Relaxed structures: Fm-3m PbSe(100) on Amm2 BaTiO3(100)

4 cells of PbSe(100) on 5 of BaTiO3(100), with [01-1] along [031]; the film is strained by +3.4% and +3.1% in the plane and −0.8% along its normal. The learned potential PET-MAD placed the film on the substrate, for up to three pairs of terminations. DFT then relaxed up to 6 Å on each side of the interface, with the rest of the substrate held and the rest of the film rigid, and the same atoms of each slab alone.

The strained slab of Fm-3m PbSe(100) alone (32 Pb and 32 Se atoms), relaxed in r2SCAN+rVV10:
64
Lattice="-8.0162 4.0134 0 -4.0345 -8.0268 0 0 0 34.56" pbc="T T F"
Se -5.567 -5.11 6.649
Se -9.812 -3.187 6.648
Se -3.786 -1.18 6.647
Se -7.557 0.912 6.648
Pb -2.878 -3.968 6.69
Pb -6.619 -1.872 6.691
Pb -0.593 0.133 6.69
Pb -4.868 2.052 6.689
Pb -5.754 -5.037 9.537
Se -2.648 -4.085 9.548
Pb -9.696 -3.008 9.538
Se -6.737 -2.108 9.548
Pb -3.671 -1.001 9.537
Se -0.712 -0.101 9.548
Pb -7.745 0.983 9.536
Se -4.638 1.936 9.548
Se -5.713 -5.04 12.708
Pb -2.7 -4.037 12.708
Se -9.721 -3.034 12.708
Pb -6.708 -2.03 12.708
Se -3.696 -1.027 12.708
Pb -0.683 -0.024 12.708
Se -7.704 0.98 12.708
Pb -4.691 1.983 12.708
Pb -5.713 -5.04 15.756
Se -2.7 -4.037 15.756
Pb -9.721 -3.034 15.756
Se -6.708 -2.03 15.756
Pb -3.696 -1.027 15.756
Se -0.683 -0.024 15.756
Pb -7.704 0.98 15.756
Se -4.691 1.983 15.756
Se -5.713 -5.04 18.804
Pb -2.7 -4.037 18.804
Se -9.721 -3.034 18.804
Pb -6.708 -2.03 18.804
Se -3.696 -1.027 18.804
Pb -0.683 -0.024 18.804
Se -7.704 0.98 18.804
Pb -4.691 1.983 18.804
Pb -5.713 -5.04 21.852
Se -2.7 -4.037 21.852
Pb -9.721 -3.034 21.852
Se -6.708 -2.03 21.852
Pb -3.696 -1.027 21.852
Se -0.683 -0.024 21.852
Pb -7.704 0.98 21.852
Se -4.691 1.983 21.852
Se -5.689 -5.127 25.046
Se -9.697 -3.12 25.046
Se -3.672 -1.113 25.046
Se -7.68 0.893 25.046
Pb -2.698 -4.053 25.057
Pb -6.706 -2.046 25.057
Pb -0.681 -0.039 25.057
Pb -4.689 1.967 25.057
Pb -5.766 -4.901 27.9
Se -2.655 -4.176 27.932
Pb -9.774 -2.894 27.9
Se -6.663 -2.169 27.932
Pb -3.749 -0.887 27.9
Se -0.638 -0.163 27.932
Pb -7.757 1.119 27.9
Se -4.646 1.844 27.932

The interface (25 Ba, 75 O, 32 Pb, 32 Se and 25 Ti atoms), relaxed in r2SCAN+rVV10:
189
Lattice="-8.0162 4.0134 0 -4.0345 -8.0268 0 0 0 56" pbc="T T F"
O -7.891 -5.929 6.792
O -3.878 -5.929 6.792
O -9.95 -3.867 6.793
O -5.936 -3.867 6.793
O -7.881 -1.916 6.792
O -3.867 -1.916 6.792
O -9.939 0.146 6.793
O -5.926 0.146 6.793
O -1.912 0.146 6.793
O -7.87 2.098 6.792
Ti -6.092 -6.077 6.912
Ti -10.095 -2.063 6.912
Ti -6.081 -2.063 6.912
Ti -2.068 -2.063 6.912
Ti -6.071 1.95 6.912
Ba -12.042 -4.007 8.71
Ba -8.029 -4.007 8.71
Ba -4.016 -4.007 8.71
Ba -8.018 0.006 8.71
Ba -4.005 0.006 8.71
O -5.973 -5.959 8.791
O -9.976 -1.945 8.791
O -5.963 -1.945 8.791
O -1.949 -1.945 8.791
O -5.952 2.068 8.791
Ti -6.096 -6.079 10.794
O -7.94 -5.962 10.778
O -3.927 -5.962 10.778
O -9.984 -3.913 10.778
O -5.971 -3.913 10.778
Ti -10.099 -2.066 10.794
Ti -6.086 -2.066 10.794
Ti -2.073 -2.066 10.794
O -7.93 -1.949 10.778
O -3.916 -1.949 10.778
O -9.974 0.1 10.778
O -5.96 0.1 10.778
O -1.947 0.1 10.778
Ti -6.075 1.947 10.794
O -7.919 2.064 10.778
O -5.981 -5.965 12.759
Ba -12.045 -4.008 12.759
Ba -8.032 -4.008 12.759
Ba -4.019 -4.008 12.759
O -9.984 -1.952 12.759
O -5.97 -1.952 12.759
O -1.957 -1.952 12.759
Ba -8.022 0.005 12.759
Ba -4.008 0.005 12.759
O -5.96 2.062 12.759
Ti -6.077 -6.061 14.745
O -7.961 -5.971 14.745
O -3.948 -5.971 14.745
O -9.995 -3.932 14.745
O -5.982 -3.932 14.745
Ti -10.08 -2.048 14.745
O -7.951 -1.958 14.745
Ti -6.067 -2.048 14.745
O -3.937 -1.958 14.745
Ti -2.054 -2.048 14.745
O -9.985 0.081 14.745
O -5.971 0.081 14.745
O -1.958 0.081 14.745
Ti -6.056 1.965 14.745
O -7.94 2.055 14.745
O -5.981 -5.965 16.731
Ba -12.045 -4.008 16.731
Ba -8.032 -4.008 16.731
Ba -4.019 -4.008 16.731
O -9.984 -1.952 16.731
O -5.97 -1.952 16.731
O -1.957 -1.952 16.731
Ba -8.022 0.005 16.731
Ba -4.008 0.005 16.731
O -5.96 2.062 16.731
Ti -6.077 -6.061 18.716
O -7.961 -5.971 18.716
O -3.948 -5.971 18.716
O -9.995 -3.932 18.716
O -5.982 -3.932 18.716
Ti -10.08 -2.048 18.716
O -7.951 -1.958 18.716
Ti -6.067 -2.048 18.716
O -3.937 -1.958 18.716
Ti -2.054 -2.048 18.716
O -9.985 0.081 18.716
O -5.971 0.081 18.716
O -1.958 0.081 18.716
Ti -6.056 1.965 18.716
O -7.94 2.055 18.716
O -5.983 -5.946 20.676
Ba -12.045 -4.012 20.692
Ba -8.058 -4.027 20.692
Ba -3.991 -4.035 20.689
O -5.973 -1.957 20.738
O -1.982 -1.954 20.69
O -9.962 -1.947 20.674
Ba -8.045 0.046 20.695
Ba -3.968 0.041 20.691
O -5.96 2.038 20.676
Ti -6.019 -1.991 22.571
O -7.972 -5.973 22.685
O -3.974 -5.98 22.693
O -10.003 -3.951 22.697
O -1.987 -3.946 22.692
O -1.964 0.06 22.722
O -7.956 2.038 22.722
Ti -6.062 -6.054 22.762
O -5.974 -3.881 22.791
Ti -10.096 -2.02 22.752
O -3.998 -1.951 22.794
Ti -2.038 -2.047 22.771
O -7.905 -1.945 22.784
O -5.963 0.017 22.779
Ti -6.019 1.999 22.761
O -5.994 -5.979 24.603
Ba -8.027 -3.936 24.627
O -1.942 -1.994 24.628
O -10.021 -1.936 24.582
O -5.914 2.086 24.584
Ba -8.009 3.977 24.628
Ba -4.049 -4.023 24.678
Ba -8.013 0.011 24.653
Ba -3.968 0.041 24.676
O -5.978 -1.909 25.237
Pb -5.991 -1.696 27.427
Pb -1.819 -3.054 27.948
Se -8.844 -2.534 27.871
Se -2.762 -0.355 27.931
Se -7.071 1.715 27.859
Se -5.042 -4.455 27.952
Pb -7.848 -5.356 28.069
Pb -3.895 -7.383 28.165
Se -1.923 -3.385 30.8
Pb -8.829 -2.315 30.809
Pb -6.89 1.596 30.818
Se -3.877 -7.408 30.929
Se -7.959 -5.418 30.862
Pb -4.886 -4.245 30.889
Pb -2.996 -0.371 30.886
Se -5.886 -1.379 30.958
Pb -3.916 -7.381 33.99
Pb -7.924 -5.374 33.99
Se -4.911 -4.371 33.99
Pb -1.898 -3.368 33.99
Se -8.919 -2.364 33.99
Pb -5.906 -1.361 33.99
Se -2.894 -0.357 33.99
Se -6.902 1.649 33.99
Se -3.916 -7.381 37.038
Se -7.924 -5.374 37.038
Pb -4.911 -4.371 37.038
Se -1.898 -3.368 37.038
Pb -8.919 -2.364 37.038
Se -5.906 -1.361 37.038
Pb -2.894 -0.357 37.038
Pb -6.902 1.649 37.038
Pb -3.916 -7.381 40.086
Pb -7.924 -5.374 40.086
Se -4.911 -4.371 40.086
Pb -1.898 -3.368 40.086
Se -8.919 -2.364 40.086
Pb -5.906 -1.361 40.086
Se -2.894 -0.357 40.086
Se -6.902 1.649 40.086
Se -3.916 -7.381 43.134
Se -7.924 -5.374 43.134
Pb -4.911 -4.371 43.134
Se -1.898 -3.368 43.134
Pb -8.919 -2.364 43.134
Se -5.906 -1.361 43.134
Pb -2.894 -0.357 43.134
Pb -6.902 1.649 43.134
Pb -3.913 -7.397 46.339
Pb -7.922 -5.39 46.339
Se -4.887 -4.457 46.328
Pb -1.896 -3.383 46.339
Se -8.895 -2.45 46.328
Pb -5.904 -1.377 46.339
Se -2.87 -0.444 46.328
Se -6.878 1.563 46.328
Se -3.87 -7.52 49.213
Se -7.878 -5.513 49.213
Pb -4.964 -4.231 49.181
Se -1.853 -3.507 49.213
Pb -8.972 -2.224 49.181
Se -5.861 -1.5 49.213
Pb -2.947 -0.218 49.181
Pb -6.955 1.789 49.181
